Relaxed point defects in NbS3ClSe2W2 (Pm)

Each is one defect in a periodic cell, named by the atoms that it adds and removes. Nearby atoms may have rearranged, and its site needn't be the most stable one. Unless it was free, the lattice is the bulk crystal's, which may come from another functional.

Cl in place of one Nb atom (Cl13Nb11S36Se24W24, charge -2), loosely relaxed in r2SCAN+rVV10:
108
Lattice="-11.233 0 0.0034 -5.6165 9.7358 0.0017 1.8777 0 -19.2079" pbc="T T T"
Nb 1.838 0.061 -19.159
Nb -1.026 1.617 -19.166
Nb -9.404 3.171 -19.153
Nb -0.949 4.807 -19.164
Nb -9.343 6.402 -19.163
Nb -3.725 6.554 -19.164
Nb -6.56 8.154 -19.171
Cl -5.603 1.62 -19.066
Nb -3.874 3.354 -19.128
Nb -6.497 4.957 -19.103
Nb -12.115 7.995 -19.105
Nb -9.492 9.609 -19.138
S -8.396 1.615 -17.671
S -0.051 0.033 -17.589
S -2.904 1.61 -17.583
S -11.286 3.189 -17.576
S -8.413 4.802 -17.581
S -2.807 4.911 -17.583
S -11.213 6.327 -17.568
S -5.585 6.633 -17.583
S -8.426 8.049 -17.591
S -14.031 8.163 -17.587
S -11.154 9.247 -17.351
S -5.526 3.724 -17.33
Se -9.364 0.002 -14.485
Se -3.743 0 -14.482
Se -6.554 1.623 -14.496
Se -0.94 1.624 -14.486
Se -9.364 3.247 -14.484
Se -3.744 3.247 -14.484
Se -12.172 4.867 -14.476
Se -6.563 4.879 -14.481
Se -9.368 6.494 -14.48
Se -3.748 6.493 -14.481
Se -12.18 8.104 -14.476
Se -6.557 8.117 -14.479
W -5.62 0 -12.792
W -0.002 0.006 -12.785
W -8.424 1.626 -12.789
W -2.81 1.627 -12.781
W -11.235 3.246 -12.782
W -5.619 3.252 -12.794
W -8.429 4.873 -12.779
W -2.811 4.87 -12.783
W -11.239 6.493 -12.778
W -5.622 6.495 -12.783
W -14.045 8.118 -12.775
W -8.428 8.116 -12.779
S -9.364 0.009 -11.261
S -3.753 0.004 -11.262
S -6.549 1.627 -11.268
S -0.936 1.626 -11.258
S -9.363 3.246 -11.261
S -3.753 3.25 -11.263
S -12.169 4.868 -11.254
S -6.552 4.87 -11.259
S -9.367 6.495 -11.256
S -3.75 6.494 -11.259
S -12.169 8.12 -11.254
S -6.552 8.119 -11.256
Se -8.421 1.619 -8.206
Se -2.802 1.619 -8.211
Se -8.423 4.863 -8.208
Se -2.803 4.864 -8.212
Se -14.039 8.111 -8.207
Se -8.42 8.109 -8.21
S -11.225 3.241 -8.01
S -5.611 3.241 -8.015
S -11.228 6.488 -8.012
S -5.612 6.486 -8.015
S -11.228 9.733 -8.013
S -5.609 9.733 -8.012
W -6.547 1.619 -6.497
W -0.93 1.618 -6.497
W -9.355 3.24 -6.496
W -3.738 3.24 -6.505
W -12.163 4.863 -6.496
W -6.549 4.863 -6.498
W -9.357 6.487 -6.503
W -3.74 6.485 -6.505
W -12.166 8.11 -6.496
W -6.547 8.109 -6.498
W -14.972 9.732 -6.495
W -9.355 9.732 -6.503
S -8.415 1.619 -4.982
S -2.802 1.619 -4.989
S -8.42 4.869 -4.99
S -2.802 4.864 -4.99
S -14.037 8.104 -4.989
S -8.418 8.111 -4.989
Se -11.228 3.243 -4.787
Se -5.608 3.242 -4.795
Se -11.229 6.488 -4.79
Se -5.612 6.486 -4.792
Se -11.224 9.733 -4.794
Se -5.612 9.731 -4.789
Cl -7.418 3.629 -1.894
Cl -13.04 9.334 -1.889
Cl -1.934 0.038 -1.697
Cl -10.311 1.617 -1.657
Cl -4.812 1.613 -1.658
Cl -1.94 3.194 -1.699
Cl -4.677 4.898 -1.66
Cl -13.092 6.353 -1.676
Cl -7.479 6.608 -1.675
Cl -10.294 8.055 -1.651
Cl -4.672 8.154 -1.654
Cl -10.277 4.805 -1.644

Cl in place of one Nb atom (Cl13Nb11S36Se24W24, charge -1, atomic moments summing to 0.8 μB), loosely relaxed in r2SCAN+rVV10:
108
Lattice="-11.233 0 0.0034 -5.6165 9.7358 0.0017 1.8777 0 -19.2079" pbc="T T T"
Nb 1.823 0.073 -19.152
Nb -1.03 1.617 -19.178
Nb -3.854 3.361 -19.158
Nb -0.953 4.802 -19.173
Nb -9.338 6.398 -19.168
Nb -3.72 6.56 -19.172
Nb -6.563 8.167 -19.176
Nb -9.471 9.603 -19.16
Cl -5.569 1.618 -19.088
Nb -9.416 3.16 -19.148
Nb -6.473 4.985 -19.104
Nb -12.092 7.973 -19.105
S -0.056 0.043 -17.59
S -8.409 1.618 -17.649
S -2.906 1.614 -17.601
S -11.294 3.186 -17.583
S -8.407 4.797 -17.589
S -2.812 4.909 -17.591
S -11.204 6.307 -17.573
S -5.578 6.658 -17.586
S -8.427 8.052 -17.593
S -14.024 8.168 -17.592
S -5.555 3.714 -17.385
S -11.171 9.252 -17.391
Se -9.363 0.002 -14.475
Se -3.743 0 -14.472
Se -6.552 1.623 -14.486
Se -0.94 1.623 -14.476
Se -9.364 3.245 -14.476
Se -3.743 3.246 -14.473
Se -12.172 4.866 -14.468
Se -6.561 4.878 -14.47
Se -9.366 6.491 -14.469
Se -3.748 6.492 -14.47
Se -12.178 8.104 -14.466
Se -6.556 8.116 -14.47
W -5.619 0.001 -12.784
W -0.002 0.005 -12.779
W -8.423 1.625 -12.782
W -2.809 1.625 -12.775
W -11.235 3.245 -12.776
W -5.619 3.25 -12.785
W -8.429 4.87 -12.774
W -2.81 4.87 -12.775
W -11.237 6.491 -12.772
W -5.62 6.496 -12.774
W -14.045 8.117 -12.77
W -8.427 8.116 -12.773
S -9.363 0.008 -11.255
S -3.751 0.004 -11.256
S -6.549 1.626 -11.26
S -0.935 1.626 -11.252
S -9.363 3.245 -11.256
S -3.752 3.248 -11.257
S -6.551 4.869 -11.253
S -9.365 6.494 -11.251
S -3.749 6.494 -11.253
S -12.168 4.867 -11.248
S -12.168 8.118 -11.25
S -6.551 8.119 -11.25
Se -8.424 1.618 -8.207
Se -2.805 1.618 -8.212
Se -8.425 4.862 -8.209
Se -2.807 4.863 -8.212
Se -14.041 8.11 -8.207
Se -8.423 8.109 -8.21
S -11.228 3.24 -8.012
S -5.613 3.241 -8.016
S -11.231 6.487 -8.015
S -5.614 6.485 -8.016
S -11.23 9.732 -8.015
S -5.611 9.732 -8.014
W -6.55 1.618 -6.5
W -0.933 1.618 -6.5
W -9.358 3.239 -6.499
W -3.741 3.239 -6.506
W -12.166 4.862 -6.499
W -6.551 4.862 -6.5
W -9.359 6.487 -6.504
W -3.743 6.484 -6.506
W -12.168 8.109 -6.498
W -6.55 8.108 -6.501
W -14.974 9.731 -6.497
W -9.358 9.731 -6.504
S -8.418 1.618 -4.984
S -2.805 1.618 -4.991
S -8.423 4.868 -4.993
S -2.804 4.863 -4.992
S -14.039 8.104 -4.991
S -8.42 8.11 -4.991
Se -11.231 3.242 -4.792
Se -5.611 3.241 -4.799
Se -11.232 6.487 -4.794
Se -5.615 6.486 -4.796
Se -11.228 9.732 -4.798
Se -5.615 9.73 -4.794
Cl -7.426 3.655 -1.869
Cl -13.041 9.311 -1.864
Cl -1.933 0.044 -1.694
Cl -10.327 1.619 -1.658
Cl -4.806 1.614 -1.677
Cl -1.94 3.191 -1.698
Cl -4.674 4.909 -1.669
Cl -13.085 6.334 -1.675
Cl -7.468 6.632 -1.676
Cl -10.287 8.047 -1.658
Cl -10.276 4.795 -1.633
Cl -4.665 8.169 -1.641

Cl in place of one Nb atom (Cl13Nb11S36Se24W24, charge -3, atomic moments summing to 0.8 μB), loosely relaxed in r2SCAN+rVV10:
108
Lattice="-11.233 0 0.0034 -5.6165 9.7358 0.0017 1.8777 0 -19.2079" pbc="T T T"
Nb -1.035 1.457 -18.993
Nb -3.806 3.141 -18.998
Nb -0.966 4.72 -19.014
Nb -6.588 4.791 -18.96
Nb -9.407 6.373 -19.006
Nb -3.753 6.387 -19.04
Nb -12.247 7.94 -18.991
Nb -6.628 8.046 -19.04
Nb -9.459 9.626 -19.009
Nb -6.649 1.54 -18.757
Nb -9.373 3.114 -18.756
S -2.847 4.771 -17.452
S -5.623 6.466 -17.457
S -14.108 8.049 -17.543
S -8.48 8.018 -17.452
S -5.633 9.636 -17.541
S -2.896 1.503 -17.43
S -0.107 3.101 -17.368
S -8.429 4.865 -17.352
S -11.277 6.348 -17.433
S -11.293 9.564 -17.364
S -5.605 3.232 -17.348
S -8.341 1.757 -17.016
Se -0.936 1.615 -14.456
Se -3.74 3.241 -14.451
Se -12.17 4.865 -14.452
Se -6.553 4.864 -14.454
Se -3.74 6.492 -14.463
Se -12.174 8.107 -14.453
Se -6.551 8.116 -14.464
Se -14.976 9.734 -14.451
Se -9.36 9.733 -14.451
Se -6.545 1.617 -14.444
Se -9.366 3.248 -14.443
Se -9.363 6.49 -14.449
W -8.421 1.626 -12.753
W -2.804 1.621 -12.753
W -5.612 3.245 -12.754
W -8.424 4.872 -12.751
W -2.807 4.872 -12.757
W -11.235 6.49 -12.752
W -5.614 6.494 -12.763
W -14.041 8.113 -12.752
W -8.419 8.114 -12.754
W -5.616 9.733 -12.756
W -11.236 3.246 -12.749
W -11.23 9.732 -12.749
S -9.361 0.003 -11.235
S -3.742 0 -11.234
S -6.543 1.623 -11.229
S -0.929 1.62 -11.232
S -3.742 3.249 -11.236
S -9.362 3.251 -11.232
S -12.167 4.87 -11.228
S -6.544 4.872 -11.236
S -9.362 6.496 -11.234
S -3.748 6.495 -11.239
S -12.166 8.112 -11.229
S -6.544 8.112 -11.234
Se -8.386 1.68 -8.364
Se -2.779 1.682 -8.322
Se -8.384 4.946 -8.335
Se -2.805 4.937 -8.343
Se -14.01 8.17 -8.322
Se -8.392 8.178 -8.321
S -5.56 0.047 -8.151
S -11.208 3.311 -8.17
S 0.034 0.063 -8.143
S -5.567 3.326 -8.149
S -11.187 6.577 -8.149
S -5.579 6.553 -8.133
W -6.495 1.682 -6.673
W -9.328 3.31 -6.663
W -12.15 4.951 -6.673
W -9.323 0.071 -6.637
W -3.705 0.059 -6.615
W -0.897 1.693 -6.629
W -3.707 3.312 -6.624
W -6.518 4.933 -6.621
W -9.325 6.555 -6.62
W -3.715 6.554 -6.617
W -12.133 8.181 -6.622
W -6.519 8.172 -6.628
S -8.346 1.701 -5.193
S -2.762 1.692 -5.109
S -8.397 4.913 -5.118
S -2.759 4.933 -5.118
S -14.005 8.19 -5.109
S -8.381 8.173 -5.102
Se -11.208 3.356 -4.971
Se -5.588 0.071 -4.92
Se 0.035 0.063 -4.928
Se -5.588 3.298 -4.926
Se -11.21 6.545 -4.925
Se -5.589 6.556 -4.906
Cl -9.952 1.949 -3.03
Cl -4.684 7.89 -1.612
Cl -10.417 7.989 -1.55
Cl -7.686 9.614 -1.62
Cl -4.802 1.513 -1.532
Cl -1.84 3.061 -1.452
Cl -4.722 4.702 -1.548
Cl -13.138 6.327 -1.536
Cl -7.56 6.365 -1.547
Cl -7.602 3.091 -1.402
Cl -10.365 4.67 -1.417
Cl -13.269 9.669 -1.44
Cl -10.672 0.987 -0.574

Cl in place of one W atom (Cl13Nb12S36Se24W23, charge -1), relaxed in r2SCAN+rVV10:
108
Lattice="-11.233 0 0.0034 -5.6165 9.7358 0.0017 1.8777 0 -19.2079" pbc="T T T"
Nb -0.93 4.861 -19.203
Nb -3.736 6.483 -19.204
S -8.418 1.614 -17.62
S -2.803 1.613 -17.624
S -11.227 3.234 -17.62
S -5.608 3.235 -17.622
S -8.417 4.857 -17.621
S -2.802 4.859 -17.618
S -11.224 6.484 -17.619
S -5.61 6.48 -17.62
S -14.034 8.108 -17.618
S -8.418 8.104 -17.62
S -11.224 9.728 -17.62
S -5.611 9.727 -17.623
Se -9.354 0.007 -14.456
Se -3.74 0.005 -14.454
Se -6.546 1.627 -14.451
Se -0.932 1.627 -14.459
Se -9.354 3.247 -14.456
Se -3.74 3.249 -14.454
Se -12.164 4.87 -14.456
Se -6.547 4.871 -14.456
Se -9.354 6.495 -14.457
Se -3.738 6.495 -14.459
Se -12.163 8.119 -14.456
Se -6.548 8.119 -14.458
W -5.611 0.005 -12.756
W 0.007 0.008 -12.764
W -8.418 1.629 -12.754
W -2.801 1.629 -12.758
W -11.226 3.25 -12.76
W -5.611 3.253 -12.756
W -8.42 4.873 -12.761
W -2.802 4.875 -12.76
W -11.227 6.495 -12.762
W -5.611 6.499 -12.764
W -14.037 8.121 -12.76
W -8.418 8.118 -12.758
S -9.357 0.007 -11.234
S -3.738 0.005 -11.235
S -6.544 1.629 -11.225
S -0.924 1.629 -11.235
S -9.357 3.251 -11.233
S -3.738 3.254 -11.235
S -12.159 4.873 -11.234
S -6.547 4.881 -11.236
S -9.358 6.495 -11.236
S -3.741 6.5 -11.239
S -12.164 8.113 -11.236
S -6.542 8.121 -11.235
Se -2.822 1.626 -8.184
Se -2.773 4.942 -8.19
Se -8.397 8.027 -8.181
S -11.197 9.218 -8.152
Se -8.49 1.624 -8.14
S -5.59 3.753 -8.139
Se -8.442 4.807 -8.133
Se -14.054 8.17 -8.134
S -0.046 0.027 -7.972
S -11.28 3.208 -7.96
S -11.206 6.319 -7.955
S -5.587 6.643 -7.947
Cl -5.496 1.65 -6.956
W -0.985 1.612 -6.453
W -3.795 3.396 -6.505
W -6.519 4.99 -6.468
W -12.123 7.973 -6.482
W -9.42 9.593 -6.515
W -9.43 0.053 -6.446
W -9.421 3.184 -6.438
W -12.201 4.808 -6.429
W -9.345 6.424 -6.441
W -3.72 6.54 -6.442
W -6.574 8.165 -6.433
S -8.466 1.624 -4.955
S -2.942 1.62 -5.027
S -8.415 4.803 -4.954
S -14.027 8.176 -4.964
S -2.825 4.894 -4.925
S -8.446 8.083 -4.94
Se -0.06 0.035 -4.726
Se -11.298 3.204 -4.722
Se -5.591 3.452 -4.686
Se -11.219 6.397 -4.73
Se -5.601 6.578 -4.736
Se -11.245 9.566 -4.747
Cl -10.293 1.613 -1.709
Cl -4.681 1.613 -1.715
Cl -7.491 3.233 -1.714
Cl -1.88 3.236 -1.714
Cl -10.293 4.854 -1.707
Cl -4.676 4.863 -1.699
Cl -13.108 6.482 -1.712
Cl -7.491 6.478 -1.713
Cl -10.293 8.099 -1.705
Cl -4.677 8.106 -1.708
Cl -13.108 9.727 -1.714
Cl -7.496 9.725 -1.713
Nb -8.423 1.613 0
Nb -2.811 1.613 -0.001
Nb -11.233 3.234 0.002
Nb -5.615 3.238 -0.002
Nb -8.422 4.856 0.003
Nb -11.23 6.481 0.003
Nb -14.038 8.107 0.004
Nb -8.425 8.102 0.004
Nb -11.232 9.726 -0.002
Nb -5.617 9.73 0

Cl in place of one W atom (Cl13Nb12S36Se24W23, charge -3), relaxed in r2SCAN+rVV10:
108
Lattice="-11.233 0 0.0034 -5.6165 9.7358 0.0017 1.8777 0 -19.2079" pbc="T T T"
Nb -6.542 1.628 -19.203
Nb -0.943 1.636 -19.201
Nb -3.74 3.245 -19.203
Nb -9.355 3.258 -19.198
Nb -6.538 4.871 -19.198
Nb -6.546 8.125 -19.196
S -5.611 0.004 -17.625
S 0.013 0.016 -17.618
S -8.414 1.634 -17.617
S -2.807 1.624 -17.613
S -5.612 3.25 -17.613
S -11.227 3.257 -17.62
S -8.418 4.887 -17.619
S -2.803 4.874 -17.62
S -11.232 6.497 -17.621
S -5.607 6.501 -17.62
S -14.033 8.118 -17.624
S -8.422 8.125 -17.618
Se -12.402 7.694 -14.778
Se -6.449 8.172 -14.451
Se -3.663 0.034 -14.372
Se -0.853 1.615 -14.427
Se -6.545 1.7 -14.37
Se -3.755 3.208 -14.43
Se -9.345 3.351 -14.449
Se -12.177 4.82 -14.408
Se -6.584 4.929 -14.428
Se -3.764 6.453 -14.406
Se -9.178 0.029 -14.34
Se -9.407 6.653 -14.344
W 0.114 0.013 -12.722
W -2.724 1.66 -12.718
W -8.381 1.812 -12.702
W -11.182 3.243 -12.735
W -5.614 3.33 -12.72
W -2.835 4.799 -12.737
W -8.453 4.964 -12.722
W -11.388 6.512 -12.684
W -5.633 6.528 -12.734
W -13.924 7.981 -12.675
W -8.262 8.235 -12.706
Cl -11.624 9.013 -12.593
S -9.193 0.037 -11.241
S -3.573 0.049 -11.195
S -0.833 1.628 -11.206
S -6.586 1.798 -11.184
S -3.753 3.219 -11.194
S -9.369 3.374 -11.174
S -12.185 4.775 -11.227
S -6.581 4.949 -11.205
S -3.801 6.418 -11.232
S -9.398 6.644 -11.244
S -6.42 8.165 -11.166
S -12.502 7.491 -10.703
Se -8.424 1.632 -8.238
Se -2.804 1.631 -8.247
Se -8.42 4.879 -8.236
Se -2.801 4.886 -8.242
Se -14.057 8.123 -8.224
Se -8.421 8.123 -8.241
S -5.615 0.007 -8.045
S 0.008 0.012 -8.037
S -11.227 3.254 -8.03
S -5.611 3.256 -8.045
S -11.225 6.494 -8.03
S -5.613 6.5 -8.031
W -9.361 0.011 -6.508
W -3.739 0.012 -6.532
W -6.549 1.634 -6.528
W -0.938 1.631 -6.522
W -9.352 3.257 -6.52
W -3.739 3.254 -6.526
W -12.168 4.878 -6.516
W -6.549 4.873 -6.52
W -9.353 6.497 -6.517
W -3.74 6.498 -6.517
W -12.172 8.118 -6.525
W -6.55 8.126 -6.519
S -8.413 1.637 -5.008
S -2.806 1.632 -5.014
S -8.416 4.878 -5.006
S -2.802 4.874 -5.009
S -14.034 8.122 -5.001
S -8.421 8.127 -5.012
Se -5.615 0.009 -4.827
Se -0.004 0.013 -4.813
Se -11.23 3.253 -4.816
Se -5.612 3.251 -4.821
Se -11.232 6.503 -4.814
Se -5.619 6.499 -4.815
Cl -13.114 6.497 -1.753
Cl -7.494 0.001 -1.737
Cl -1.881 0.01 -1.72
Cl -10.294 1.629 -1.715
Cl -4.684 1.626 -1.733
Cl -7.492 3.247 -1.73
Cl -1.875 3.253 -1.727
Cl -10.294 4.875 -1.714
Cl -4.678 4.876 -1.731
Cl -7.496 6.498 -1.721
Cl -10.298 8.119 -1.721
Cl -4.674 8.115 -1.739
Nb -11.227 0.006 0.005
Nb -5.619 0.008 -0.002
Nb -14.038 4.888 0
Nb -11.246 6.504 0.001
Nb -5.61 6.502 -0.002
Nb -14.039 8.11 -0.004

Cl in place of one W atom (Cl13Nb12S36Se24W23, charge -2, atomic moments summing to 0.8 μB), relaxed in r2SCAN+rVV10:
108
Lattice="-11.233 0 0.0034 -5.6165 9.7358 0.0017 1.8777 0 -19.2079" pbc="T T T"
S -8.417 1.616 -17.632
S -2.804 1.616 -17.637
S -11.227 3.238 -17.632
S -5.607 3.237 -17.634
S -8.417 4.857 -17.632
S -2.803 4.861 -17.627
S -11.224 6.487 -17.631
S -5.608 6.481 -17.632
S -14.035 8.111 -17.631
S -8.418 8.107 -17.627
S -11.223 9.731 -17.632
S -5.611 9.729 -17.634
Se -9.356 0.007 -14.458
Se -3.742 0.004 -14.455
Se -6.548 1.626 -14.453
Se -0.934 1.626 -14.459
Se -9.356 3.246 -14.458
Se -3.742 3.248 -14.455
Se -12.166 4.87 -14.457
Se -6.549 4.87 -14.458
Se -9.356 6.494 -14.459
Se -3.74 6.494 -14.46
Se -12.166 8.118 -14.457
Se -6.55 8.118 -14.459
W -5.613 0.004 -12.757
W 0.006 0.007 -12.764
W -8.42 1.628 -12.755
W -2.803 1.628 -12.759
W -11.227 3.249 -12.761
W -5.613 3.252 -12.757
W -8.423 4.872 -12.763
W -2.804 4.874 -12.761
W -11.229 6.495 -12.764
W -5.613 6.498 -12.764
W -14.038 8.12 -12.761
W -8.42 8.117 -12.76
S -9.358 0.007 -11.232
S -3.74 0.004 -11.236
S -6.546 1.628 -11.226
S -0.927 1.628 -11.234
S -9.358 3.249 -11.233
S -3.74 3.253 -11.235
S -12.16 4.873 -11.235
S -6.551 4.88 -11.238
S -9.36 6.494 -11.237
S -3.743 6.499 -11.238
S -12.166 8.112 -11.235
S -6.544 8.12 -11.236
Se -2.84 1.622 -8.169
S -5.562 3.773 -8.178
Se -2.781 4.944 -8.179
Se -8.408 8.032 -8.164
Se -8.462 1.624 -8.106
Se -8.432 4.805 -8.131
Se -14.039 8.187 -8.115
S -11.186 9.214 -8.138
S -0.057 0.027 -7.968
S -11.286 3.2 -7.962
S -11.206 6.309 -7.952
S -5.585 6.652 -7.949
Cl -5.465 1.637 -6.823
W -3.812 3.396 -6.501
W -6.516 5.004 -6.476
W -12.106 7.954 -6.466
W -9.433 9.59 -6.49
W -9.446 0.071 -6.434
W -0.993 1.61 -6.446
W -9.431 3.194 -6.43
W -12.201 4.798 -6.429
W -9.348 6.412 -6.436
W -3.724 6.551 -6.44
W -6.576 8.163 -6.429
S -8.461 1.625 -4.952
S -2.939 1.626 -5.01
S -8.399 4.803 -4.954
S -14.019 8.185 -4.963
S -2.83 4.899 -4.929
S -8.446 8.069 -4.933
Se -0.074 0.033 -4.715
Se -11.302 3.201 -4.714
Se -11.216 6.37 -4.722
Se -5.6 6.581 -4.736
Se -11.222 9.473 -4.669
Se -5.586 3.493 -4.649
Cl -10.291 1.616 -1.724
Cl -4.68 1.614 -1.728
Cl -7.49 3.237 -1.728
Cl -1.881 3.24 -1.726
Cl -10.292 4.855 -1.719
Cl -4.677 4.864 -1.715
Cl -13.107 6.486 -1.722
Cl -7.489 6.478 -1.725
Cl -10.294 8.101 -1.716
Cl -4.676 8.11 -1.721
Cl -13.106 9.728 -1.726
Cl -7.497 9.727 -1.724
Nb -8.423 1.616 -0.013
Nb -2.811 1.616 -0.013
Nb -11.233 3.236 -0.01
Nb -5.614 3.242 -0.015
Nb -8.422 4.857 -0.009
Nb -2.812 4.865 -0.006
Nb -11.226 6.484 -0.006
Nb -5.611 6.483 -0.008
Nb -14.039 8.111 -0.007
Nb -8.427 8.103 -0.006
Nb -11.23 9.726 -0.014
Nb -5.617 9.734 -0.012

Cl in place of one S atom (Cl13Nb12S35Se24W24, charge +1), relaxed in r2SCAN+rVV10:
108
Lattice="-11.233 0 0.0034 -5.6165 9.7358 0.0017 1.8777 0 -19.2079" pbc="T T T"
S -8.429 1.614 -17.627
S -2.804 1.612 -17.628
S -11.233 3.232 -17.63
S -5.617 3.238 -17.627
S -8.427 4.859 -17.628
S -2.811 4.852 -17.632
S -11.235 6.472 -17.624
S -5.616 6.478 -17.632
S -14.046 8.095 -17.624
S -8.421 8.099 -17.626
Cl -11.233 9.725 -17.565
S -5.612 9.724 -17.629
Se -9.351 0.004 -14.439
Se -3.734 0.004 -14.437
Se -6.543 1.626 -14.438
Se -0.927 1.627 -14.444
Se -9.351 3.249 -14.44
Se -3.734 3.25 -14.441
Se -12.159 4.872 -14.44
Se -6.543 4.872 -14.442
Se -9.351 6.494 -14.439
Se -3.734 6.495 -14.441
Se -12.16 8.117 -14.435
Se -6.544 8.117 -14.442
W -5.607 0.006 -12.742
W 0.009 0.006 -12.749
W -8.415 1.628 -12.744
W -2.796 1.63 -12.746
W -11.224 3.251 -12.746
W -5.606 3.252 -12.747
W -8.413 4.873 -12.745
W -2.797 4.874 -12.747
W -11.223 6.496 -12.744
W -5.607 6.496 -12.748
W -14.031 8.119 -12.742
W -8.413 8.118 -12.744
S -9.354 0.007 -11.222
S -3.734 0.007 -11.223
S -6.54 1.631 -11.219
S -0.922 1.629 -11.222
S -9.353 3.252 -11.223
S -3.736 3.253 -11.224
S -12.155 4.873 -11.219
S -6.539 4.874 -11.221
S -9.351 6.496 -11.222
S -3.737 6.496 -11.224
S -12.156 8.118 -11.216
S -6.538 8.119 -11.221
Se -8.425 1.618 -8.175
Se -2.809 1.618 -8.177
Se -8.425 4.863 -8.175
Se -2.809 4.863 -8.177
Se -14.042 8.108 -8.174
Se -8.425 8.108 -8.175
S -11.23 3.24 -7.981
S -5.613 3.241 -7.982
S -11.23 6.486 -7.981
S -5.614 6.486 -7.982
S -11.23 9.731 -7.981
S -5.614 9.731 -7.982
W -6.552 1.617 -6.468
W -0.936 1.617 -6.47
W -9.359 3.239 -6.467
W -3.742 3.24 -6.469
W -12.169 4.862 -6.466
W -6.552 4.862 -6.468
W -9.359 6.485 -6.467
W -3.742 6.485 -6.469
W -12.169 8.108 -6.467
W -6.552 8.108 -6.468
W -14.975 9.73 -6.466
W -9.359 9.73 -6.467
S -8.42 1.618 -4.956
S -2.804 1.618 -4.957
S -8.421 4.863 -4.956
S -2.804 4.863 -4.958
S -14.037 8.109 -4.954
S -8.421 8.108 -4.956
Se -11.233 3.24 -4.767
Se -5.617 3.24 -4.769
Se -11.233 6.486 -4.767
Se -5.617 6.486 -4.769
Se -11.235 9.731 -4.767
Se -5.617 9.731 -4.768
Cl -10.296 1.612 -1.713
Cl -4.684 1.603 -1.716
Cl -7.505 3.229 -1.72
Cl -1.882 3.231 -1.72
Cl -10.303 4.857 -1.713
Cl -4.686 4.852 -1.715
Cl -13.121 6.479 -1.718
Cl -7.5 6.477 -1.718
Cl -10.3 8.105 -1.713
Cl -4.68 8.095 -1.716
Cl -13.116 9.721 -1.679
Cl -7.496 9.722 -1.719
Nb -8.443 1.635 -0.006
Nb -2.814 1.61 -0.006
Nb -11.238 3.233 -0.004
Nb -5.624 3.23 -0.009
Nb -8.43 4.855 -0.004
Nb -2.814 4.856 -0.005
Nb -11.241 6.481 -0.008
Nb -5.623 6.478 -0.007
Nb -14.062 8.075 -0.003
Nb -8.43 8.102 -0.003
Nb -11.211 9.724 -0.006
Nb -5.62 9.723 -0.01
